Relaxed crystal structures

Y6Pd16Si7 (Fm-3m), relaxed in r2SCAN:
{"group": "Fm-3m", "cell": {"a": 12.435}, "sites": [["Y", "24e", 0.2094, 0, 0], ["Pd", "32f", 0.1663, 0.1663, 0.1663], ["Pd", "32f", 0.383, 0.383, 0.383], ["Si", "4b", 0.5, 0.5, 0.5], ["Si", "24d", 0, 0.25, 0.25]]}

Y6Pd16Ga7 (Fm-3m), relaxed in r2SCAN:
{"group": "Fm-3m", "cell": {"a": 12.62}, "sites": [["Y", "24e", 0.2134, 0, 0], ["Pd", "32f", 0.1657, 0.1657, 0.1657], ["Pd", "32f", 0.3811, 0.3811, 0.3811], ["Ga", "4b", 0.5, 0.5, 0.5], ["Ga", "24d", 0, 0.25, 0.25]]}

Ti6Pd16Si7 (Fm-3m), relaxed in r2SCAN:
{"group": "Fm-3m", "cell": {"a": 11.933}, "sites": [["Ti", "24e", 0.1989, 0, 0], ["Pd", "32f", 0.1598, 0.1598, 0.1598], ["Pd", "32f", 0.3837, 0.3837, 0.3837], ["Si", "4b", 0.5, 0.5, 0.5], ["Si", "24d", 0, 0.25, 0.25]]}

Sc6Pd16Si7 (Fm-3m), relaxed in r2SCAN:
{"group": "Fm-3m", "cell": {"a": 12.166}, "sites": [["Sc", "24e", 0.2146, 0, 0], ["Pd", "32f", 0.1618, 0.1618, 0.1618], ["Pd", "32f", 0.3831, 0.3831, 0.3831], ["Si", "4b", 0.5, 0.5, 0.5], ["Si", "24d", 0, 0.25, 0.25]]}

Y10Rh3Pd27 (I4/m), relaxed in r2SCAN:
{"group": "I4/m", "cell": {"a": 12.933, "c": 16.355}, "sites": [["Y", "16i", 0.1982, 0.0992, 0.1239], ["Y", "16i", 0.2999, 0.4002, 0.1251], ["Y", "8g", 0, 0.5, 0.1254], ["Rh", "4e", 0, 0, 0.1222], ["Rh", "8h", 0.1468, 0.9512, 0], ["Pd", "4e", 0, 0, 0.3745], ["Pd", "16i", 0.2992, 0.9003, 0.1246], ["Pd", "16i", 0.3999, 0.2001, 0.1251], ["Pd", "8h", 0.3492, 0.0499, 0], ["Pd", "8h", 0.2491, 0.2494, 0], ["Pd", "8h", 0.4498, 0.8504, 0], ["Pd", "8h", 0.4498, 0.3499, 0], ["Pd", "16i", 0.1495, 0.9501, 0.2492], ["Pd", "16i", 0.3499, 0.0502, 0.25], ["Pd", "8f", 0.25, 0.25, 0.25]]}

Y10Rh3Pd27 (I4/m), relaxed in PBEsol:
{"group": "I4/m", "cell": {"a": 12.818, "c": 16.173}, "sites": [["Y", "16i", 0.1987, 0.0997, 0.1241], ["Y", "16i", 0.3, 0.4, 0.1252], ["Y", "8g", 0, 0.5, 0.1252], ["Rh", "4e", 0, 0, 0.1214], ["Rh", "8h", 0.1461, 0.9516, 0], ["Pd", "4e", 0, 0, 0.3744], ["Pd", "16i", 0.2988, 0.9008, 0.1245], ["Pd", "16i", 0.4003, 0.2004, 0.1253], ["Pd", "8h", 0.349, 0.0503, 0], ["Pd", "8h", 0.2491, 0.2493, 0], ["Pd", "8h", 0.4498, 0.8504, 0], ["Pd", "8h", 0.4497, 0.3499, 0], ["Pd", "16i", 0.1495, 0.9503, 0.2487], ["Pd", "16i", 0.3502, 0.0507, 0.2502], ["Pd", "8f", 0.25, 0.25, 0.25]]}

Y10Ir3Pd27 (I4/m), relaxed in r2SCAN:
{"group": "I4/m", "cell": {"a": 12.934, "c": 16.343}, "sites": [["Y", "16i", 0.2005, 0.1004, 0.1252], ["Y", "16i", 0.3001, 0.3999, 0.1251], ["Y", "8g", 0, 0.5, 0.125], ["Ir", "4e", 0, 0, 0.1197], ["Ir", "8h", 0.1438, 0.9523, 0], ["Pd", "4e", 0, 0, 0.3748], ["Pd", "16i", 0.2981, 0.9009, 0.1239], ["Pd", "16i", 0.401, 0.2009, 0.1254], ["Pd", "8h", 0.348, 0.0498, 0], ["Pd", "8h", 0.2482, 0.2487, 0], ["Pd", "8h", 0.4506, 0.8503, 0], ["Pd", "8h", 0.4495, 0.3498, 0], ["Pd", "16i", 0.1489, 0.9506, 0.2482], ["Pd", "16i", 0.3507, 0.0507, 0.2508], ["Pd", "8f", 0.25, 0.25, 0.25]]}

Y10Rh3Pd27 (I4), relaxed in r2SCAN:
{"group": "I4", "cell": {"a": 12.931, "c": 16.357}, "sites": [["Y", "8c", 0.1987, 0.0996, 0.124], ["Y", "8c", 0.1986, 0.0991, 0.8758], ["Y", "8c", 0.2998, 0.3999, 0.1247], ["Y", "8c", 0.3026, 0.4012, 0.8746], ["Y", "4b", 0, 0.5, 0.1249], ["Y", "4b", 0, 0.5, 0.8745], ["Rh", "2a", 0, 0, 0.1228], ["Rh", "2a", 0, 0, 0.3728], ["Rh", "8c", 0.1459, 0.9513, 0.0016], ["Pd", "2a", 0, 0, 0.6252], ["Pd", "2a", 0, 0, 0.8746], ["Pd", "8c", 0.2991, 0.9005, 0.1243], ["Pd", "8c", 0.299, 0.9, 0.8754], ["Pd", "8c", 0.4001, 0.2, 0.1245], ["Pd", "8c", 0.4, 0.1998, 0.8746], ["Pd", "8c", 0.3491, 0.05, -0.0004], ["Pd", "8c", 0.2491, 0.2493, -0.0005], ["Pd", "8c", 0.4498, 0.8503, -0.0004], ["Pd", "8c", 0.4499, 0.3501, -0.0002], ["Pd", "8c", 0.1499, 0.9501, 0.2487], ["Pd", "8c", 0.1503, 0.9499, 0.7494], ["Pd", "8c", 0.3502, 0.0506, 0.25], ["Pd", "8c", 0.3501, 0.0504, 0.7496], ["Pd", "8c", 0.2502, 0.2501, 0.25]]}
